Relaxed structures: amorphous SiO2/HfO2 with an oxide layer of 50% B and 50% Na

Each slab has the added oxide between SiO2 below and HfO2 above. Learned potentials melted, quenched and relaxed it. DFT then relaxed only its middle, for up to 12 steps.

A slab (B4Hf24Na4O104Si24), relaxed in r2SCAN:
160
Lattice="10.5 0 0 0 10.5 0 0 0 29" pbc="T T F"
O 6.974 1.133 5.464
O 4.211 0.313 5.645
O 1.548 0.157 5.688
O 9.504 0.503 5.654
O 8.792 3.213 5.654
Si 8.408 1.641 6.053
O 10.424 8.464 6.182
Si 5.689 0.572 6.315
O 9.564 5.928 6.302
Si 0.152 10.073 6.348
Si 2.854 0.858 6.36
O 3.076 2.492 6.435
Si 8.686 4.574 6.599
O 7.142 5.053 6.581
O 6.045 9.573 6.809
Si 9.586 7.378 7.079
O 4.683 4.481 7.198
O 8.088 7.968 7.178
O 5.433 1.809 7.351
Si 4.251 2.934 7.497
Si 5.97 5.375 7.644
O 8.391 1.663 7.687
O 5.741 6.997 7.724
Si 6.633 8.383 7.722
O 2.651 0.529 7.971
O 0.504 2.255 8.026
O 0.215 10.229 7.983
O 9.149 4.119 8.093
Si 9.465 2.589 8.489
Si 1.196 0.878 8.604
O 10.138 7.206 8.613
O 3.826 2.789 9.037
O 6.43 4.784 9.08
O 6.766 9.087 9.164
O 9.271 2.024 10.009
O 1.359 5.609 10.044
Si 0.204 6.79 10.084
O 1.194 1.078 10.202
Si 5.913 5.467 10.485
O 5.511 7.076 10.458
Si 4.055 3.044 10.596
Si 6.386 8.486 10.666
O 4.747 4.467 10.948
Si 0.066 1.99 10.998
O 9.498 6.173 10.951
O 0.782 8.015 11.014
O 4.668 1.702 11.215
O 2.605 3.307 11.24
O 0.196 3.579 11.236
Si 1.503 4.505 11.245
O 7.122 5.319 11.495
O 7.674 7.95 11.518
O 5.71 9.726 11.473
Si 8.205 6.443 11.873
Si 5.272 0.603 12.251
O 0.085 1.311 12.446
O 1.753 5.249 12.63
Si 0.892 8.402 12.601
B 9.849 0.298 13.023
O 6.416 1.413 13.019
O 2.381 8.893 12.953
O 10.297 9.516 13.016
O 4.092 0.259 13.312
O 8.456 6.124 13.412
O 8.218 3.34 13.545
O 8.668 0.585 13.553
Na 2.714 2.162 13.691
O 0.503 7.225 13.659
Si 7.692 1.831 13.947
Si 1.021 5.709 13.998
Si 3.211 9.641 14.149
Si 8.692 4.738 14.266
O 10.317 4.702 14.371
O 4.285 8.622 14.789
O 2.091 5.715 15.158
O 2.285 10.387 15.22
O 4.375 2.6 15.304
O 6.128 7.202 15.258
O 7.418 1.79 15.502
B 4.866 7.603 15.513
O 7.954 4.994 15.658
Na 0.04 8.835 15.744
O 2.044 2.698 15.818
B 3.373 3.045 16.034
O 10.052 0.645 16.104
Na 5.396 0.712 16.155
Na 6.155 3.657 16.192
O 4.169 7.02 16.573
Hf 7.402 6.664 16.73
Hf 1.303 1.119 16.783
O 9.227 7.394 17.048
O 3.57 3.992 17.082
Hf 2.464 5.818 17.086
Hf 8.515 1.368 17.33
O 1.523 7.6 17.435
O 7.065 0.099 17.52
O 6.521 8.17 17.777
O 7.621 3.074 17.853
O 1.268 9.884 17.971
O 0.128 2.183 18.114
O 0.856 5.221 18.177
O 6.381 5.618 18.17
O 3.394 1.625 18.342
B 1.946 8.607 18.368
Hf 4.915 7.188 18.585
O 3.38 8.812 18.587
Hf 10.168 6.99 18.725
O 3.58 5.68 18.89
O 8.885 0.345 19.184
Hf 3.668 3.57 19.156
O 9.064 5.403 19.272
Hf 7.108 9.618 19.281
Hf 0.073 3.762 19.389
Hf 7.316 4.158 19.429
Hf 3.655 0.083 19.658
O 1.258 8.237 19.662
O 5.584 0.28 19.789
O 9.034 8.302 19.841
Hf 0.191 10.177 19.753
O 5.472 3.284 19.898
O 1.91 3.268 20.014
O 8.872 2.97 20.087
O 5.623 8.119 20.093
O 1.825 0.539 20.33
O 0.167 4.219 21.635
O 3.659 4.219 21.632
O 7.171 4.217 21.635
O 0.166 9.468 21.628
O 3.663 9.467 21.627
O 7.171 9.467 21.629
O 0.164 1.691 21.829
O 3.661 1.69 21.827
O 7.167 1.689 21.824
O 0.163 6.938 21.828
O 3.665 6.939 21.827
O 7.163 6.938 21.823
Hf 1.913 2.806 22.118
Hf 5.414 2.804 22.111
Hf 8.916 2.808 22.116
Hf 1.913 8.053 22.109
Hf 5.415 8.054 22.112
Hf 8.914 8.055 22.11
Hf 0.164 0.215 23.215
Hf 3.663 0.215 23.214
Hf 7.166 0.219 23.214
Hf 0.163 5.468 23.221
Hf 3.662 5.467 23.219
Hf 7.164 5.47 23.218
O 1.913 1.361 23.645
O 5.415 1.363 23.637
O 8.913 1.365 23.643
O 1.916 4.172 23.595
O 5.411 4.173 23.583
O 8.919 4.173 23.593
O 1.912 6.615 23.642
O 5.415 6.615 23.645
O 8.91 6.616 23.642
O 1.916 9.418 23.584
O 5.415 9.422 23.582
O 8.917 9.422 23.585

A slab (B4Hf24Na4O104Si24), relaxed in r2SCAN:
160
Lattice="10.5 0 0 0 10.5 0 0 0 28" pbc="T T F"
O 3.003 5.303 5.042
O 2.218 7.992 5.075
O 0.328 6.162 5.275
O 0.389 10.054 5.312
O 3.007 0.001 5.604
O 3.948 2.685 5.595
Si 1.937 6.441 5.58
O 8.006 0.011 5.733
O 5.602 4.932 5.822
O 9.13 8.247 5.801
Si 1.809 9.397 5.837
Si 4.059 4.326 5.888
O 8.254 5.712 6.039
Si 9.46 9.825 6.096
Si 9.542 6.713 6.153
Si 3.913 1.186 6.314
O 5.473 0.71 6.47
Si 6.841 5.403 6.819
Si 6.946 0.243 6.976
O 2.064 6.485 7.205
O 3.537 4.511 7.368
O 1.465 8.93 7.4
O 6.519 6.773 7.642
O 9.767 10.467 7.586
O 10.076 6.903 7.679
O 3.166 1.264 7.76
O 6.835 9.361 7.846
O 7.665 1.368 7.927
O 7.048 4.171 7.874
Si 1.074 7.456 8.04
Si 9.141 1.09 8.602
Si 6.793 7.977 8.701
O 10.055 2.446 8.838
Si 3.422 4.288 8.927
Si 3.132 0.545 9.191
O 2.017 3.525 9.217
O 4.817 3.551 9.247
O 3.721 9.537 9.195
Si 6.389 3.868 9.373
O 1.462 7.417 9.577
O 8.09 7.81 9.64
O 3.452 5.681 9.729
Si 0.539 3.272 9.848
O 5.626 7.99 9.819
O 1.691 0.497 9.943
O 8.997 0.32 10.002
O 4.111 1.384 10.167
O 7.049 2.602 10.186
O 10.309 4.653 10.266
O 6.488 5.113 10.425
Si 4.434 8.816 10.474
Si 2.519 6.68 10.563
O 9.938 7.071 11.185
Si 8.459 7.658 11.215
O 3.429 7.815 11.244
O 0.801 2.511 11.262
Si 1.386 1.02 11.472
Si 0.082 5.648 11.538
Si 9.076 0.094 11.583
O 4.88 9.898 11.606
Si 4.348 0.934 11.696
O 1.697 5.858 11.673
Si 7.03 2.362 11.802
O 8.474 9.128 11.95
O 0.145 0.135 12.059
Si 6.705 5.259 12.051
O 7.544 6.66 12.119
O 2.807 0.997 12.326
O 8.151 1.266 12.255
O 5.534 1.863 12.307
O 7.422 3.801 12.459
O 10.044 5.061 12.924
O 5.425 5.344 13.026
B 10.456 5.844 14.091
O 0.022 7.152 14.063
O 0.492 2.122 14.155
Na 9.039 3.521 14.399
B 5.444 5.088 14.449
Na 2.131 3.708 14.506
B 0.368 0.964 14.598
Na 8.918 8.55 14.602
Na 1.943 7.812 14.936
O 4.208 4.969 15.038
O 6.685 4.992 15.035
O 0.291 4.989 15.098
O 0.198 10.301 15.08
O 4.287 10.117 15.274
O 6.763 10.09 15.3
B 5.524 0 15.629
O 8.951 3.803 16.821
O 5.516 0.777 16.884
O 2.044 3.827 16.863
O 8.961 6.307 16.919
O 2.043 6.352 16.89
O 1.913 9.067 16.875
O 9.074 9.06 16.888
O 1.909 1.118 16.951
O 9.074 1.113 16.971
O 5.482 3.682 16.96
O 5.487 6.314 16.992
Hf 0.237 5.024 17.123
Hf 3.794 4.96 17.124
Hf 7.202 4.96 17.079
Hf 3.469 10.357 17.157
Hf 7.523 10.351 17.207
Hf 0.242 10.253 17.308
O 3.935 8.764 18.301
O 7.069 8.759 18.345
Hf 2.004 7.618 18.414
Hf 8.991 7.604 18.407
Hf 5.493 2.396 18.474
Hf 1.988 2.5 18.465
Hf 8.997 2.509 18.462
Hf 5.498 7.489 18.54
O 0.239 3.581 18.644
O 3.757 3.543 18.715
O 7.234 3.546 18.682
O 0.249 8.774 18.719
O 0.26 6.279 18.843
O 0.252 1.03 18.94
O 3.742 1.009 18.863
O 7.243 1.017 18.889
O 7.268 6.249 18.907
O 3.716 6.256 18.915
O 1.994 2.16 20.59
O 5.491 2.161 20.587
O 8.992 2.162 20.587
O 1.995 7.408 20.574
O 5.498 7.411 20.573
O 9.001 7.408 20.571
O 1.998 4.878 20.773
O 5.496 4.881 20.766
O 8.996 4.881 20.771
O 1.996 10.133 20.778
O 5.495 10.135 20.781
O 8.998 10.135 20.775
Hf 0.246 0.749 21.069
Hf 3.745 0.75 21.074
Hf 7.247 0.75 21.07
Hf 0.248 5.996 21.054
Hf 3.747 5.997 21.052
Hf 7.247 5.999 21.052
Hf 1.997 3.413 22.172
Hf 5.496 3.417 22.167
Hf 8.995 3.414 22.169
Hf 1.996 8.657 22.161
Hf 5.497 8.659 22.163
Hf 8.998 8.657 22.159
O 0.242 2.115 22.544
O 3.748 2.118 22.547
O 7.244 2.12 22.543
O 0.246 7.36 22.529
O 3.75 7.365 22.525
O 7.249 7.366 22.525
O 0.246 4.558 22.587
O 3.748 4.562 22.587
O 7.243 4.564 22.586
O 0.246 9.802 22.591
O 3.743 9.806 22.596
O 7.249 9.806 22.591

A slab (B4Hf24Na4O104Si24), relaxed in r2SCAN:
160
Lattice="10.5 0 0 0 10.5 0 0 0 28" pbc="T T F"
O 2.867 2.865 5.238
O 5.545 3.432 5.205
O 0.218 3.483 5.2
O 0.972 0.906 5.337
O 7.656 1.917 5.274
O 0.403 8.743 5.394
O 8.999 10.304 5.393
O 10.279 6.094 5.511
O 8.203 4.44 5.609
Si 1.363 2.436 5.727
Si 7.058 3.302 5.822
O 2.228 7.192 5.923
Si 0.024 10.211 5.915
Si 9.795 4.607 5.961
Si 7.805 0.562 6.138
Si 4.264 2.882 6.084
Si 0.621 7.326 6.134
O 6.435 10.212 6.134
O 4.045 9.175 6.384
O 4.459 1.349 6.613
Si 3.308 7.849 6.932
Si 5.028 10.358 6.917
O 4.31 6.599 7.222
O 1.403 2.57 7.348
O 4.238 3.925 7.342
O 6.815 3.069 7.393
O 10.083 4.404 7.572
O 0.079 10.281 7.552
O 8.265 0.832 7.684
O 0.199 7.421 7.718
O 2.075 5.135 7.753
Si 3.682 5.298 7.975
Si 1.043 3.939 8.148
O 2.537 8.238 8.321
O 5.268 10.115 8.496
Si 9.358 0.05 8.605
Si 6.663 3.108 9.021
Si 1.117 7.826 9.011
O 8.714 9.139 8.984
Na 1.88 1.085 9.549
O 5.276 2.43 9.505
O 6.826 4.62 9.495
O 3.974 5.537 9.526
O 1.135 3.5 9.677
O 7.716 2.167 9.812
O 7.542 6.984 9.818
O 9.897 0.925 9.852
O 1.187 6.514 9.954
Si 5.223 9.574 10.026
O 4.493 8.136 10.174
Si 7.963 8.453 10.239
O 0.739 8.985 10.159
O 6.715 9.403 10.62
Si 7.158 5.659 10.728
Si 4.362 6.596 10.7
O 4.508 0.268 10.835
Si 8.87 1.816 10.838
Si 4.966 1.875 11.027
O 3.48 2.555 11.241
Si 0.658 3.511 11.239
O 9.612 3.17 11.253
O 5.685 6.063 11.404
Si 1.566 6.348 11.53
O 8.989 8.429 11.476
Si 0.037 8.773 11.689
O 3.139 6.542 11.757
O 1.075 4.881 11.935
O 8.082 5.229 11.887
O 1.352 2.256 11.984
O 8.546 0.91 12.123
B 2.68 2.028 12.206
O 5.965 2.152 12.195
O 0.814 7.514 12.373
O 0.108 9.958 12.778
O 3.156 1.237 13.176
Na 6.693 4.069 13.172
Si 9.467 0.509 13.442
Na 6.125 0.439 13.812
O 10.266 1.804 13.917
B 3.069 0.601 14.401
O 0.974 4.785 14.562
O 8.533 10.427 14.606
B 2.358 5.026 14.835
O 4.027 10.255 14.799
Na 0.991 7.988 14.925
O 2.923 3.772 15.014
O 2.87 6.25 14.951
O 2.065 0.856 15.305
Hf 0.886 2.604 15.31
B 10.299 5.156 15.253
O 9.925 6.39 15.521
O 9.725 3.973 15.643
O 10.01 1.581 16.614
O 7.367 1.736 16.62
O 10.027 8.903 16.63
O 5.023 5.162 16.686
O 4.774 8.634 16.749
O 7.494 8.629 16.657
O 4.445 1.67 16.848
Hf 8.55 10.409 16.756
Hf 3.612 6.798 16.884
Hf 3.517 10.26 16.897
O 7.862 5.204 17.007
O 2.229 8.324 17.033
Hf 3.559 3.689 17.091
Hf 8.736 7.091 17.111
O 1.735 2.767 17.202
Hf 8.543 3.29 17.213
O 2.525 5.321 17.53
O 1.909 0.085 18.156
Hf 5.939 1.64 18.255
Hf 6.077 8.685 18.287
Hf 0.686 8.831 18.261
O 7.156 10.456 18.34
Hf 0.597 1.627 18.38
Hf 6.202 5.256 18.358
O 7.043 3.374 18.574
O 7.231 7.012 18.59
O 9.985 7.183 18.642
O 9.796 3.21 18.732
O 4.667 6.908 18.71
O 4.635 10.371 18.7
O 9.841 10.45 18.689
O 4.571 3.441 18.787
O 0.558 1.688 20.416
O 5.807 1.687 20.414
O 0.56 5.188 20.417
O 5.81 5.189 20.416
O 0.559 8.687 20.415
O 5.809 8.687 20.416
O 3.28 1.686 20.61
O 8.531 1.685 20.609
O 3.28 5.184 20.611
O 8.531 5.184 20.611
O 3.281 8.683 20.611
O 8.53 8.684 20.611
Hf 4.394 3.434 20.899
Hf 9.646 3.434 20.899
Hf 4.396 6.934 20.9
Hf 9.645 6.936 20.899
Hf 4.394 10.435 20.898
Hf 9.644 10.435 20.898
Hf 1.809 1.683 21.999
Hf 7.058 1.683 21.999
Hf 1.809 5.183 22.002
Hf 7.059 5.183 22.001
Hf 1.809 8.681 22.001
Hf 7.059 8.682 21.999
O 0.512 3.437 22.373
O 2.955 3.433 22.425
O 5.763 3.437 22.371
O 8.205 3.433 22.424
O 0.512 6.938 22.375
O 2.953 6.931 22.424
O 5.762 6.937 22.375
O 8.203 6.932 22.423
O 0.513 10.437 22.373
O 2.954 10.433 22.422
O 5.762 10.438 22.372
O 8.204 10.433 22.422

A slab (B4Hf24Na4O104Si24), relaxed in r2SCAN:
160
Lattice="10.5 0 0 0 10.5 0 0 0 28" pbc="T T F"
O 1.528 5.65 5.04
O 10.086 7.745 5.14
O 2.357 2.89 5.242
O 7.409 8.107 5.228
O 4.692 8.739 5.181
O 2.846 0.21 5.289
O 0.362 1.265 5.315
O 3.949 4.829 5.665
Si 0.961 7.053 5.722
O 2.122 8.178 5.66
O 8.904 10.155 5.709
Si 1.901 1.433 5.803
Si 2.369 4.428 5.795
O 8.444 2.309 5.941
Si 8.849 8.543 5.861
Si 3.306 9.261 5.888
O 6.804 4.389 5.954
Si 5.981 8.136 5.991
Si 9.491 1.085 6.161
Si 5.364 5.053 6.435
O 5.612 6.641 6.475
Si 8.04 3.655 6.764
O 9.398 4.539 7.016
O 0.579 6.617 7.239
O 1.598 4.3 7.251
O 6.166 9.104 7.299
O 1.927 1.31 7.436
O 8.875 8.168 7.435
O 3.611 9.394 7.487
O 9.86 1.13 7.748
Si 0.256 5.11 7.754
O 5.057 4.369 7.866
O 7.438 3.297 8.241
Si 4.966 9.235 8.378
Si 0.757 1.27 8.553
O 0.359 8.752 8.746
Si 9.272 8.507 8.927
Si 6.09 3.85 9
O 4.919 7.894 9.274
O 0.388 2.565 9.431
O 0.523 5.055 9.363
O 5.134 10.467 9.393
O 5.27 2.64 9.676
O 1.291 0.254 9.765
O 8.563 9.735 9.802
O 9.068 7.198 9.879
O 6.288 4.994 10.143
Si 1.195 9.155 10.064
O 2.695 3.301 10.228
Si 1.126 3.763 10.188
O 2.564 8.348 10.248
Si 4.064 7.9 10.658
Si 4.12 2.774 10.807
Si 5.158 0.037 11.019
O 4.25 6.438 11.269
O 0.271 8.604 11.311
Si 9.51 7.565 11.403
Si 8.162 9.951 11.397
O 6.704 0.143 11.514
O 4.207 1.284 11.492
Si 5.456 5.332 11.542
O 4.602 9.122 11.605
O 0.652 4.012 11.704
O 4.605 3.919 11.842
O 8.274 8.434 12.057
O 9.164 0.363 12.29
O 9.748 6.257 12.279
Si 10.408 4.875 12.837
O 6.291 5.644 12.823
O 9.161 4.047 13.47
O 1.037 0.098 13.589
Si 9.935 0.406 13.728
Na 5.266 3.905 13.932
Na 7.892 6.63 13.935
O 0.916 5.228 14.028
O 1.482 8.303 14.023
O 9.966 1.953 14.231
B 1.728 9.598 14.291
B 9.448 3.186 14.516
O 9.32 9.996 14.897
Na 1.742 1.785 15.086
O 3.552 2.961 15.247
Hf 1.036 6.813 15.232
O 2.562 9.998 15.305
O 9.592 7.316 15.418
O 3.069 6.474 15.613
O 9.35 3.599 15.788
O 5.834 3.277 15.963
B 4.485 2.967 16.148
B 4.092 6.775 16.379
Hf 9.389 8.881 16.58
Na 2.602 4.446 16.924
O 4.419 8.04 16.878
O 1.016 8.232 16.921
O 7.524 7.916 17.006
O 0.746 5.726 17.13
O 4.726 5.768 17.152
O 0.774 0.251 17.261
Hf 2.481 9.671 17.285
O 7.776 10.43 17.298
O 4.459 0.077 17.36
O 7.881 5.148 17.526
O 4.16 2.96 17.579
Hf 9.902 4.234 17.569
Hf 6.107 9.28 17.61
Hf 6.134 4.233 17.709
O 1.082 3.114 17.816
O 9.262 2.613 18.608
O 9.568 7.954 18.584
Hf 0.909 6.957 18.74
Hf 4.515 1.435 18.825
Hf 0.654 1.476 18.794
O 6.364 2.583 18.799
Hf 7.9 6.796 18.764
O 2.665 8.203 18.849
Hf 7.924 1.195 18.864
Hf 4.259 6.87 18.949
O 6.077 7.98 19.099
O 2.604 0.602 19.161
O 6.09 0.115 19.322
O 9.708 5.514 19.304
O 2.638 5.651 19.293
O 9.603 0.206 19.413
O 5.976 5.456 19.365
O 0.854 1.439 20.973
O 4.355 1.438 20.975
O 7.857 1.44 20.974
O 0.857 6.687 20.972
O 4.356 6.688 20.969
O 7.856 6.69 20.972
O 0.86 4.162 21.168
O 4.358 4.161 21.169
O 7.858 4.163 21.168
O 0.862 9.413 21.17
O 4.358 9.411 21.17
O 7.858 9.413 21.169
Hf 2.611 0.027 21.46
Hf 6.108 0.027 21.459
Hf 9.61 0.026 21.457
Hf 2.609 5.276 21.456
Hf 6.108 5.277 21.456
Hf 9.609 5.276 21.454
Hf 0.859 2.69 22.557
Hf 4.358 2.691 22.559
Hf 7.859 2.691 22.557
Hf 0.859 7.94 22.556
Hf 4.358 7.939 22.556
Hf 7.857 7.941 22.556
O 2.606 1.398 22.929
O 6.108 1.398 22.929
O 9.609 1.394 22.929
O 2.61 6.648 22.926
O 6.107 6.647 22.926
O 9.607 6.645 22.927
O 2.609 3.839 22.986
O 6.109 3.838 22.983
O 9.609 3.836 22.98
O 2.609 9.088 22.988
O 6.108 9.088 22.985
O 9.609 9.085 22.98

A slab (B4Hf24Na4O104Si24), relaxed in r2SCAN:
160
Lattice="10.5 0 0 0 10.5 0 0 0 29" pbc="T T F"
O 2.196 9.582 5.467
O 3.457 1.497 5.607
O 4.907 9.695 5.626
O 3.56 4.339 5.85
O 2.229 6.995 5.752
O 10.252 8.343 5.983
Si 3.481 10.419 6.038
Si 1.383 8.343 6.186
O 7.583 8.795 6.237
Si 3.714 2.834 6.536
Si 2.72 5.62 6.516
O 10.402 2.577 6.747
Si 6.082 9.27 6.702
O 9.355 0.16 6.823
O 1.267 4.969 6.837
Si 9.071 9.065 6.894
O 5.261 2.635 7.057
O 6.335 0.138 7.518
Si 0.986 3.529 7.511
Si 9.438 1.567 7.603
O 2.467 2.821 7.633
O 5.471 8.047 7.566
O 3.37 10.364 7.678
O 7.912 2.169 7.756
O 3.667 6.087 7.763
O 1.453 8.596 7.792
Si 6.341 1.71 7.873
O 9.073 8.654 8.482
Si 4.519 7.212 8.575
Si 2.511 9.425 8.696
O 0.241 3.894 8.884
O 10.253 1.353 8.997
O 9.43 6.233 9.223
O 7.973 4.078 9.348
O 3.45 8.221 9.286
O 6.047 2.047 9.432
Si 9.484 4.655 9.613
O 5.513 6.606 9.713
Si 9.451 7.746 9.772
O 1.775 10.346 9.802
Si 6.861 3.247 10.206
Si 0.475 0.731 10.299
O 0.401 7.741 10.559
O 5.67 4.226 10.696
O 8.33 8.301 10.833
O 9.811 10.384 10.995
Si 5.853 5.796 11.094
O 9.671 4.512 11.205
O 1.055 1.807 11.363
O 7.61 2.576 11.442
Na 3.969 1.285 11.47
O 7.385 5.888 11.708
Si 8.582 9.628 11.742
O 7.285 0.065 11.957
O 2.069 6.205 12.148
Si 0.769 7.175 12.061
O 4.754 6.203 12.184
Si 8.825 5.35 12.324
O 3.959 9.813 12.457
Si 7.17 1.555 12.639
O 9.894 6.528 12.675
Si 1.194 1.874 13.023
O 1.143 8.451 12.977
O 5.668 1.902 13.104
Si 3.415 5.996 13.089
O 9.145 9.24 13.191
O 2.737 2.039 13.389
O 0.701 0.437 13.577
O 8.539 4.456 13.627
B 3.588 9.585 13.601
O 0.188 2.956 13.709
O 8.309 1.778 13.753
O 3.453 4.589 13.829
Si 0.14 9.451 13.764
O 3.468 7.176 14.191
Si 9.149 3.075 14.298
Hf 4.429 2.898 14.395
O 3.195 9.387 14.84
B 3.055 7.988 15.2
O 0.133 9.135 15.316
O 5.709 3.899 15.535
O 7.626 9.739 15.656
O 9.02 3.152 15.863
O 4.102 1.993 16.116
Na 6.755 5.929 16.192
Na 2.344 0.534 16.403
O 2.548 7.626 16.363
O 5.709 8.403 16.363
B 6.691 9.332 16.516
Na 1.761 4.937 16.7
Hf 9.36 9.67 16.697
Hf 5.362 3.082 17.344
O 9.765 0.979 17.452
O 6.967 1.819 17.738
O 8.888 8.025 17.719
O 3.836 4.362 17.8
Hf 8.814 2.824 17.859
O 7.182 4.305 17.858
O 0.546 9.472 17.948
O 6.809 9.767 17.894
O 10.454 3.995 17.97
O 3.529 9.698 18.016
Hf 2.03 8.203 18.305
Hf 5.226 8.383 18.373
O 1.284 6.407 18.613
O 6.407 6.893 18.713
O 3.727 7.186 19.067
B 8.94 7.922 19.077
O 4.972 1.636 19.237
O 1.714 1.345 19.273
Hf 6.814 0.653 19.397
Hf 0.039 0.289 19.455
Hf 0.07 5.14 19.541
Hf 3.532 5.233 19.517
Hf 3.413 0.421 19.627
O 8.735 1.363 19.646
Hf 7.177 5.334 19.573
O 8.974 6.64 19.618
O 9.014 9.078 19.876
O 8.795 4.071 20.02
O 5.35 4.437 20.05
O 5.348 9.588 20.024
O 1.858 4.264 20.102
O 1.868 9.33 20.079
O 0.081 0.101 21.674
O 3.577 0.1 21.674
O 7.08 0.101 21.676
O 0.081 5.353 21.692
O 3.58 5.352 21.693
O 7.083 5.354 21.692
O 0.083 2.83 21.883
O 3.585 2.827 21.882
O 7.084 2.83 21.884
O 0.081 8.075 21.875
O 3.582 8.075 21.877
O 7.082 8.075 21.875
Hf 1.834 3.944 22.178
Hf 5.333 3.944 22.179
Hf 8.833 3.946 22.178
Hf 1.832 9.192 22.159
Hf 5.332 9.192 22.158
Hf 8.832 9.191 22.159
Hf 0.083 1.355 23.262
Hf 3.583 1.353 23.261
Hf 7.084 1.355 23.263
Hf 0.082 6.611 23.271
Hf 3.582 6.612 23.272
Hf 7.081 6.612 23.273
O 1.833 0.067 23.627
O 5.331 0.066 23.625
O 8.835 0.064 23.626
O 1.83 5.319 23.647
O 5.332 5.32 23.647
O 8.831 5.319 23.648
O 1.833 2.505 23.698
O 5.335 2.504 23.701
O 8.833 2.504 23.7
O 1.831 7.761 23.692
O 5.332 7.762 23.694
O 8.831 7.761 23.694

A slab (B4Hf24Na4O104Si24), relaxed in r2SCAN:
160
Lattice="10.5 0 0 0 10.5 0 0 0 29" pbc="T T F"
O 2.8 1.732 5.466
O 3.78 4.45 5.559
O 2.109 9.531 5.699
O 5.702 6.305 5.814
O 2.849 6.98 5.891
Si 3.501 2.99 6.248
Si 4.111 5.93 6.21
O 8.087 7.658 6.285
Si 2.239 0.499 6.397
Si 1.842 8.138 6.54
O 0.204 7.961 6.597
O 4.866 2.257 6.738
O 8.111 5.045 6.687
Si 7.133 6.383 6.686
O 0.777 1.049 6.823
O 9.102 10.183 6.802
O 8.94 2.442 7.111
Si 9.228 8.556 7.054
Si 9.775 1.052 7.411
O 2.535 3.349 7.513
O 3.264 0.193 7.678
Si 8.142 3.76 7.712
O 4.159 5.885 7.834
O 6.579 3.515 7.99
O 2.259 8.384 8.109
Si 5.511 2.351 8.213
O 6.653 6.576 8.229
O 4.837 8.443 8.242
O 8.918 8.432 8.645
Si 3.508 9.333 8.572
Si 5.133 6.892 8.677
O 6.283 1.079 8.858
O 9.939 0.973 9.031
Si 2.794 3.078 9.082
O 8.663 4.085 9.223
O 4.367 2.756 9.281
O 1.886 1.835 9.685
O 2.46 4.421 9.928
O 6.62 9.193 9.853
Si 8.22 9.043 10.021
Si 0.618 0.924 10.137
O 5.244 6.621 10.238
O 3.524 9.491 10.163
Si 6.413 0.286 10.27
O 0.768 9.821 10.41
O 8.169 0.297 10.501
Si 8.281 4.146 10.797
O 2.9 6.955 10.85
O 6.738 4.607 10.96
Si 2.731 5.376 11.219
O 0.344 7.337 11.372
Si 3.387 8.421 11.399
O 5.636 0.824 11.471
O 10.426 1.494 11.484
O 9.376 5.109 11.459
Si 5.622 5.635 11.451
O 8.614 8.49 11.462
O 8.197 2.712 11.559
Si 8.841 1.263 11.765
O 4.197 4.893 11.848
Si 0.722 8.868 11.761
O 1.457 5.186 12.2
Si 0.02 5.979 12.206
O 4.701 8.46 12.264
O 2.22 8.951 12.36
Na 4.681 2.337 12.611
O 6.237 6.459 12.688
O 10.344 9.433 12.95
O 8.473 0.417 13.061
Si 8.655 9.213 13.068
Si 5.842 7.946 13.251
O 6.995 9.022 13.292
O 10.002 6.252 13.694
O 3.3 2.22 14.43
O 8.924 8.251 14.449
O 3.191 6.809 14.604
B 9.204 6.893 14.632
O 5.348 7.733 14.781
B 2.443 1.444 14.943
O 2.422 4.634 15.145
B 4.453 6.697 15.094
B 2.234 5.967 15.256
Na 0.892 8.953 15.437
O 1.64 0.684 15.53
O 8.677 6.287 15.697
O 4.917 5.669 15.858
Na 7.144 8.645 15.937
O 1.32 6.603 16.029
Hf 3.949 3.694 16.08
O 5.418 2.325 16.28
O 3.09 2.321 17.402
Na 8.648 0.879 17.541
O 0.182 9.933 17.485
O 6.53 10.269 17.509
O 10.468 2.161 17.579
Hf 4.944 1.01 17.736
O 3.523 4.774 17.745
O 6.752 4.836 17.687
O 10.314 4.859 17.738
Hf 8.54 5.946 17.686
O 3.357 10.221 17.661
O 3.342 7.29 17.789
Hf 1.489 0.972 17.874
O 7.041 7.441 17.954
Hf 1.375 6.311 18.076
Hf 5.123 6.257 18.124
O 9.946 7.323 18.213
O 5.121 2.484 19.141
Hf 10.247 3.41 19.125
O 8.396 2.483 19.163
Hf 3.323 8.841 19.186
Hf 10.406 9.012 19.203
Hf 6.677 9.095 19.178
Hf 3.233 3.518 19.296
Hf 6.848 3.65 19.306
O 1.58 2.394 19.491
O 1.566 7.775 19.459
O 5.082 7.786 19.481
O 1.659 4.976 19.634
O 8.548 9.845 19.604
O 5.068 5.037 19.736
O 8.492 5.06 19.664
O 1.567 10.289 19.659
O 5.044 10.316 19.668
O 3.311 3.843 21.343
O 6.811 3.842 21.345
O 10.31 3.844 21.346
O 3.311 9.091 21.344
O 6.81 9.092 21.344
O 10.309 9.093 21.343
O 3.311 1.119 21.539
O 6.811 1.119 21.541
O 10.31 1.12 21.54
O 3.311 6.37 21.541
O 6.812 6.369 21.541
O 10.312 6.371 21.537
Hf 1.56 0.007 21.826
Hf 5.061 0.006 21.828
Hf 8.559 0.008 21.828
Hf 1.56 5.257 21.829
Hf 5.061 5.257 21.829
Hf 8.561 5.256 21.828
Hf 3.311 2.592 22.927
Hf 6.811 2.594 22.929
Hf 10.311 2.593 22.929
Hf 3.311 7.843 22.928
Hf 6.812 7.841 22.928
Hf 10.311 7.842 22.927
O 1.564 3.887 23.301
O 5.057 3.887 23.302
O 8.557 3.889 23.303
O 1.559 9.137 23.299
O 5.06 9.137 23.301
O 8.559 9.137 23.301
O 1.56 1.446 23.351
O 5.061 1.446 23.352
O 8.561 1.448 23.353
O 1.56 6.696 23.353
O 5.062 6.697 23.353
O 8.563 6.696 23.353
